Relaxed structures: La3GeS2

Films of La3GeS2 with (11-20) faces were cut to different thicknesses. Each has the bulk's composition, and bare surfaces. Indices refer to the conventional cell of the ordered crystal (P-3m1). On the cubic axes of the simpler crystal in which S and Ge aren't told apart, (11-20) is of the type {110}. The in-plane lattice was held at the bulk's, and all atoms relaxed.

The (11-20) surface of La3GeS2 (P-3m1), 4.2 Å film, relaxed in r2SCAN:
12
Lattice="10.3341 0 0 0 7.4534 0 0 0 15.1199" pbc="T T F"
Ge 5.167 3.727 6.427
S 8.711 1.259 6.604
S 1.623 6.195 6.604
La 0 3.727 6.725
La 3.436 1.185 6.751
La 6.898 6.269 6.751
La 0 0 8.395
La 6.898 2.542 8.369
La 3.436 4.911 8.369
S 1.623 2.468 8.516
S 8.711 4.985 8.516
Ge 5.167 0 8.693

The (11-20) surface of La3GeS2 (P-3m1), 4.2 Å film, relaxed in PBEsol:
12
Lattice="10.1182 0 0 0 7.3487 0 0 0 15.1199" pbc="T T F"
Ge 5.059 3.674 6.422
S 8.518 1.242 6.618
S 1.6 6.107 6.618
La 3.351 1.148 6.732
La 0 3.674 6.709
La 6.768 6.201 6.732
La 0 0 8.411
La 6.768 2.526 8.388
La 3.351 4.822 8.388
S 1.6 2.433 8.502
S 8.518 4.916 8.502
Ge 5.059 0 8.698

The (11-20) surface of La3GeS2 (P-3m1), 6.4 Å film, relaxed in r2SCAN:
18
Lattice="10.3341 0 0 0 7.4534 0 0 0 17.2398" pbc="T T F"
Ge 5.167 3.727 6.335
La 3.39 1.213 6.602
S 8.747 1.312 6.603
S 1.587 6.141 6.603
La 6.944 6.241 6.602
La 0 3.727 6.673
La 0 0 8.62
Ge 5.167 0 8.62
S 1.686 2.475 8.62
La 6.862 2.524 8.62
La 3.472 4.929 8.62
S 8.649 4.979 8.62
La 3.39 1.213 10.637
S 8.747 1.312 10.637
La 0 3.727 10.567
S 1.587 6.141 10.637
La 6.944 6.241 10.637
Ge 5.167 3.727 10.905

The (11-20) surface of La3GeS2 (P-3m1), 6.4 Å film, relaxed in PBEsol:
18
Lattice="10.1182 0 0 0 7.3487 0 0 0 17.2398" pbc="T T F"
Ge 5.059 3.674 6.393
La 3.256 1.154 6.646
S 8.537 1.281 6.591
S 1.581 6.068 6.591
La 6.863 6.194 6.646
La 0 3.674 6.703
La 0 0 8.62
Ge 5.059 0 8.62
S 1.645 2.446 8.62
La 6.783 2.474 8.62
La 3.336 4.874 8.62
S 8.473 4.903 8.62
La 0 3.674 10.537
La 3.256 1.154 10.594
S 8.537 1.281 10.649
S 1.581 6.068 10.649
La 6.863 6.194 10.594
Ge 5.059 3.674 10.847

The (11-20) surface of La3GeS2 (P-3m1), 8.5 Å film, relaxed in r2SCAN:
24
Lattice="10.3341 0 0 0 7.4534 0 0 0 19.3597" pbc="T T F"
Ge 5.167 3.727 6.377
La 3.394 1.22 6.63
S 8.802 1.283 6.585
S 1.532 6.171 6.585
La 6.94 6.234 6.63
La 0 3.727 6.711
Ge 5.167 0 8.535
La 6.906 2.503 8.507
La 3.428 4.95 8.507
La 0 0 8.626
S 1.697 2.452 8.605
S 8.638 5.002 8.605
La 0 3.727 10.734
S 8.638 1.275 10.754
Ge 5.167 3.727 10.824
S 1.697 6.179 10.754
La 3.428 1.224 10.852
La 6.906 6.23 10.852
La 0 0 12.649
La 6.94 2.507 12.729
La 3.394 4.946 12.729
S 1.532 2.444 12.775
S 8.802 5.009 12.775
Ge 5.167 0 12.982

The (11-20) surface of La3GeS2 (P-3m1), 8.5 Å film, relaxed in PBEsol:
24
Lattice="10.1182 0 0 0 7.3487 0 0 0 19.3597" pbc="T T F"
Ge 5.059 3.674 6.425
S 8.605 1.252 6.603
S 1.513 6.097 6.603
La 3.276 1.165 6.66
La 0 3.674 6.742
La 6.842 6.184 6.66
La 6.796 2.469 8.547
La 3.322 4.879 8.547
Ge 5.059 0 8.559
S 1.673 2.414 8.621
S 8.445 4.934 8.621
La 0 0 8.658
S 8.445 1.26 10.739
La 0 3.674 10.702
S 1.673 6.089 10.739
La 3.322 1.205 10.813
Ge 5.059 3.674 10.8
La 6.796 6.144 10.813
La 0 0 12.618
La 6.842 2.509 12.7
La 3.276 4.839 12.7
S 1.513 2.422 12.756
S 8.605 4.926 12.756
Ge 5.059 0 12.934

The (11-20) surface of La3GeS2 (P-3m1), 10.6 Å film, relaxed in r2SCAN:
30
Lattice="10.3341 0 0 0 7.4534 0 0 0 21.4796" pbc="T T F"
Ge 5.167 3.727 6.305
La 3.403 1.231 6.586
S 8.809 1.289 6.619
S 1.525 6.164 6.619
La 6.931 6.222 6.586
La 0 3.727 6.705
Ge 5.167 0 8.505
La 6.864 2.519 8.527
La 3.47 4.935 8.527
La 0 0 8.632
S 1.679 2.468 8.594
S 8.655 4.985 8.594
La 3.427 1.243 10.74
S 8.644 1.272 10.74
La 0 3.727 10.74
Ge 5.167 3.727 10.74
S 1.69 6.181 10.74
La 6.907 6.21 10.74
La 0 0 12.847
S 1.679 2.468 12.886
S 8.655 4.985 12.886
Ge 5.167 0 12.975
La 6.864 2.519 12.953
La 3.47 4.935 12.953
La 0 3.727 14.774
La 3.403 1.231 14.893
S 8.809 1.289 14.86
S 1.525 6.164 14.86
La 6.931 6.222 14.893
Ge 5.167 3.727 15.174

The (11-20) surface of La3GeS2 (P-3m1), 10.6 Å film, relaxed in PBEsol:
30
Lattice="10.1182 0 0 0 7.3487 0 0 0 21.4796" pbc="T T F"
Ge 5.059 3.674 6.361
La 3.28 1.178 6.638
S 8.61 1.26 6.65
S 1.508 6.088 6.65
La 6.838 6.17 6.638
La 0 3.674 6.74
Ge 5.059 0 8.542
S 1.648 2.437 8.623
La 6.752 2.481 8.569
La 3.366 4.867 8.569
S 8.47 4.911 8.623
La 0 0 8.675
La 3.32 1.215 10.74
S 8.436 1.264 10.74
La 0 3.674 10.74
Ge 5.059 3.674 10.74
S 1.683 6.085 10.74
La 6.799 6.134 10.74
La 0 0 12.805
Ge 5.059 0 12.938
S 1.648 2.437 12.856
La 6.752 2.481 12.91
La 3.366 4.867 12.91
S 8.47 4.911 12.856
La 0 3.674 14.739
La 3.28 1.178 14.841
S 8.61 1.26 14.83
S 1.508 6.088 14.83
La 6.838 6.17 14.841
Ge 5.059 3.674 15.119
